Relaxed structures from a DFT study of a vacancy of Ti in free-standing monolayer TiS3

They can include metastable forms and reference structures, such as a clean host or a free molecule. Learned potentials proposed many of the starting structures, and made any amorphous part.

A slab (S240Ti79, charge -2, net moment 2 μB), relaxed in r2SCAN+rVV10:
319
Lattice="27.2093 0 0 0 25.0337 0 0 0 22" pbc="T T F"
S 0 1.457 8.148
S 3.374 1.47 8.114
S 6.786 1.475 8.082
S 10.196 1.475 8.075
S 13.604 1.475 8.073
S 17.012 1.475 8.075
S 20.422 1.475 8.082
S 23.834 1.47 8.114
S 0 3.495 8.072
S 3.4 3.508 8.093
S 6.801 3.511 8.081
S 10.202 3.511 8.077
S 13.605 3.511 8.075
S 17.007 3.511 8.077
S 20.408 3.511 8.081
S 23.81 3.508 8.093
S 0 6.475 8.085
S 3.402 6.482 8.072
S 6.802 6.48 8.076
S 10.203 6.48 8.075
S 13.605 6.481 8.075
S 17.006 6.481 8.075
S 20.407 6.48 8.076
S 23.808 6.482 8.072
S 0 8.514 8.056
S 3.408 8.52 8.07
S 6.806 8.517 8.074
S 10.204 8.517 8.076
S 13.605 8.518 8.075
S 17.005 8.517 8.075
S 20.404 8.517 8.074
S 23.801 8.52 8.07
S 0 11.489 8.068
S 3.404 11.489 8.068
S 6.805 11.489 8.072
S 10.205 11.489 8.074
S 13.605 11.489 8.075
S 17.004 11.489 8.074
S 20.404 11.489 8.072
S 23.806 11.489 8.068
S 0 13.527 8.068
S 3.404 13.527 8.068
S 6.805 13.526 8.072
S 10.205 13.526 8.074
S 13.605 13.526 8.075
S 17.004 13.526 8.074
S 20.404 13.527 8.072
S 23.806 13.527 8.068
S 0 16.502 8.056
S 3.408 16.495 8.069
S 6.806 16.499 8.074
S 10.204 16.498 8.076
S 13.605 16.498 8.075
S 17.005 16.498 8.075
S 20.404 16.499 8.074
S 23.801 16.496 8.069
S 0 18.54 8.084
S 3.402 18.534 8.072
S 6.802 18.536 8.076
S 10.203 18.535 8.075
S 13.605 18.535 8.075
S 17.006 18.535 8.075
S 20.408 18.536 8.075
S 23.808 18.534 8.072
S 0 21.521 8.073
S 3.4 21.507 8.093
S 6.801 21.505 8.081
S 10.202 21.504 8.077
S 13.604 21.504 8.075
S 17.007 21.504 8.077
S 20.408 21.505 8.081
S 23.809 21.508 8.092
S 3.375 23.546 8.115
S 6.787 23.541 8.082
S 10.197 23.54 8.075
S 13.605 23.541 8.073
S 17.013 23.54 8.075
S 20.423 23.541 8.082
S 23.835 23.546 8.115
S 0.001 23.559 8.149
Ti 1.674 2.485 9.631
Ti 5.076 2.49 9.59
Ti 8.487 2.491 9.581
Ti 11.899 2.491 9.577
Ti 15.31 2.491 9.577
Ti 18.722 2.491 9.58
Ti 22.133 2.49 9.59
Ti 25.535 2.485 9.631
Ti 1.701 7.505 9.572
Ti 5.097 7.499 9.577
Ti 8.499 7.498 9.578
Ti 11.902 7.498 9.578
Ti 15.307 7.498 9.578
Ti 18.711 7.498 9.578
Ti 22.112 7.499 9.577
Ti 25.508 7.505 9.572
Ti 1.701 12.508 9.57
Ti 5.101 12.508 9.573
Ti 8.502 12.508 9.576
Ti 11.904 12.508 9.578
Ti 15.306 12.508 9.578
Ti 18.708 12.508 9.576
Ti 22.109 12.508 9.573
Ti 25.509 12.508 9.57
Ti 1.701 17.511 9.572
Ti 5.098 17.517 9.577
Ti 8.499 17.518 9.578
Ti 11.903 17.518 9.578
Ti 15.307 17.518 9.578
Ti 18.711 17.518 9.578
Ti 22.112 17.517 9.577
Ti 25.509 17.511 9.572
Ti 1.675 22.53 9.631
Ti 5.076 22.526 9.59
Ti 8.487 22.525 9.581
Ti 11.899 22.524 9.577
Ti 15.311 22.524 9.577
Ti 18.722 22.525 9.58
Ti 22.133 22.526 9.59
Ti 25.535 22.53 9.631
S 1.712 5.031 10.468
S 5.103 5.008 10.475
S 8.503 5.002 10.473
S 11.904 5.001 10.471
S 15.305 5.001 10.471
S 18.707 5.003 10.472
S 22.107 5.008 10.475
S 25.498 5.031 10.468
S 1.703 10.014 10.462
S 5.104 10.009 10.466
S 8.504 10.007 10.469
S 11.904 10.006 10.471
S 15.305 10.006 10.47
S 18.705 10.007 10.469
S 22.105 10.009 10.466
S 25.507 10.014 10.462
S 1.703 15.002 10.462
S 5.104 15.007 10.466
S 8.504 15.009 10.469
S 11.904 15.01 10.471
S 15.305 15.01 10.47
S 18.705 15.009 10.469
S 22.105 15.007 10.466
S 25.507 15.002 10.461
S 1.712 19.985 10.468
S 5.103 20.007 10.475
S 8.503 20.013 10.473
S 11.904 20.015 10.471
S 15.305 20.015 10.471
S 18.707 20.013 10.472
S 22.107 20.008 10.475
S 25.498 19.985 10.467
S 1.732 25.024 10.532
S 5.127 25.025 10.488
S 8.515 25.025 10.475
S 11.907 25.025 10.472
S 15.302 25.025 10.472
S 18.693 25.025 10.475
S 22.082 25.025 10.487
S 25.477 25.025 10.533
S 6.803 2.502 11.349
S 10.204 2.499 11.341
S 13.605 2.498 11.339
S 17.005 2.499 11.341
S 20.406 2.502 11.348
S 0 7.527 11.336
S 3.402 7.516 11.343
S 6.803 7.507 11.344
S 10.204 7.504 11.343
S 13.605 7.503 11.343
S 17.005 7.504 11.343
S 20.406 7.507 11.343
S 23.807 7.516 11.343
S 0 12.508 11.336
S 3.402 12.508 11.338
S 6.803 12.508 11.341
S 10.204 12.508 11.343
S 13.605 12.508 11.344
S 17.006 12.508 11.343
S 20.406 12.508 11.341
S 23.807 12.508 11.338
S 0 17.489 11.336
S 3.403 17.5 11.343
S 6.803 17.508 11.344
S 10.204 17.512 11.343
S 13.605 17.513 11.343
S 17.006 17.512 11.343
S 20.406 17.509 11.343
S 23.807 17.5 11.343
S 6.803 22.514 11.349
S 10.204 22.517 11.341
S 13.605 22.518 11.339
S 17.006 22.517 11.341
S 20.406 22.514 11.348
S 3.405 2.513 11.368
S 23.804 2.513 11.368
S 0 2.59 11.383
S 0 22.426 11.383
S 3.405 22.502 11.368
S 23.804 22.502 11.368
Ti 0 5.014 12.222
Ti 3.391 5.002 12.243
Ti 6.792 4.994 12.24
Ti 10.198 4.993 12.236
Ti 13.605 4.993 12.235
Ti 17.012 4.993 12.236
Ti 20.418 4.994 12.239
Ti 23.819 5.002 12.243
Ti 0 10.008 12.228
Ti 3.399 10.006 12.231
Ti 6.799 10.004 12.234
Ti 10.201 10.003 12.236
Ti 13.605 10.003 12.236
Ti 17.008 10.003 12.235
Ti 20.411 10.004 12.234
Ti 23.811 10.006 12.231
Ti 0 15.008 12.227
Ti 3.399 15.01 12.231
Ti 6.799 15.012 12.234
Ti 10.201 15.013 12.236
Ti 13.605 15.013 12.236
Ti 17.008 15.013 12.235
Ti 20.411 15.012 12.234
Ti 23.811 15.01 12.231
Ti 0 20.002 12.222
Ti 3.391 20.013 12.244
Ti 6.792 20.022 12.24
Ti 10.198 20.023 12.236
Ti 13.605 20.023 12.235
Ti 17.012 20.023 12.236
Ti 20.418 20.022 12.239
Ti 23.819 20.014 12.243
Ti 3.325 25.023 12.226
Ti 6.775 25.025 12.24
Ti 10.191 25.025 12.236
Ti 13.605 25.025 12.234
Ti 17.018 25.025 12.236
Ti 20.434 25.025 12.24
Ti 23.884 25.025 12.225
S 8.512 1.008 13.744
S 11.907 1.009 13.737
S 15.302 1.008 13.737
S 18.696 1.008 13.744
S 1.686 3.979 13.718
S 5.094 3.981 13.745
S 8.5 3.977 13.741
S 11.903 3.976 13.739
S 15.306 3.976 13.738
S 18.709 3.977 13.741
S 22.116 3.981 13.745
S 25.525 3.979 13.717
S 5.112 6.018 13.744
S 8.507 6.014 13.739
S 11.905 6.013 13.737
S 15.304 6.013 13.737
S 18.702 6.014 13.739
S 22.097 6.019 13.744
S 1.698 8.986 13.728
S 5.099 8.987 13.736
S 8.501 8.985 13.738
S 11.904 8.985 13.739
S 15.306 8.985 13.739
S 18.708 8.985 13.738
S 22.111 8.987 13.736
S 25.511 8.986 13.728
S 1.701 11.024 13.735
S 5.102 11.024 13.736
S 8.503 11.022 13.738
S 11.904 11.022 13.738
S 15.305 11.022 13.738
S 18.706 11.023 13.738
S 22.107 11.025 13.736
S 25.508 11.024 13.735
S 1.701 13.992 13.735
S 5.102 13.991 13.736
S 8.503 13.993 13.738
S 11.904 13.994 13.738
S 15.305 13.994 13.738
S 18.706 13.993 13.738
S 22.107 13.991 13.736
S 25.508 13.992 13.735
S 1.698 16.029 13.728
S 5.099 16.028 13.736
S 8.501 16.03 13.738
S 11.904 16.031 13.739
S 15.306 16.031 13.739
S 18.708 16.03 13.738
S 22.111 16.029 13.736
S 25.511 16.029 13.728
S 5.112 18.997 13.744
S 8.508 19.002 13.739
S 11.906 19.003 13.737
S 15.304 19.003 13.737
S 18.702 19.002 13.739
S 22.097 18.997 13.744
S 1.685 21.036 13.717
S 5.093 21.034 13.745
S 8.5 21.038 13.741
S 11.903 21.04 13.739
S 15.306 21.04 13.739
S 18.709 21.038 13.741
S 22.116 21.035 13.745
S 25.524 21.037 13.718
S 8.513 24.008 13.744
S 11.907 24.007 13.737
S 15.302 24.007 13.737
S 18.697 24.008 13.744
S 5.128 1.003 13.773
S 22.078 1.004 13.773
S 1.711 6.017 13.759
S 25.497 6.017 13.759
S 1.712 18.998 13.759
S 25.498 18.998 13.758
S 5.131 24.012 13.773
S 22.08 24.012 13.772
S 1.871 0.971 13.936
S 25.328 0.975 13.944
S 1.881 24.038 13.944
S 25.334 24.043 13.939
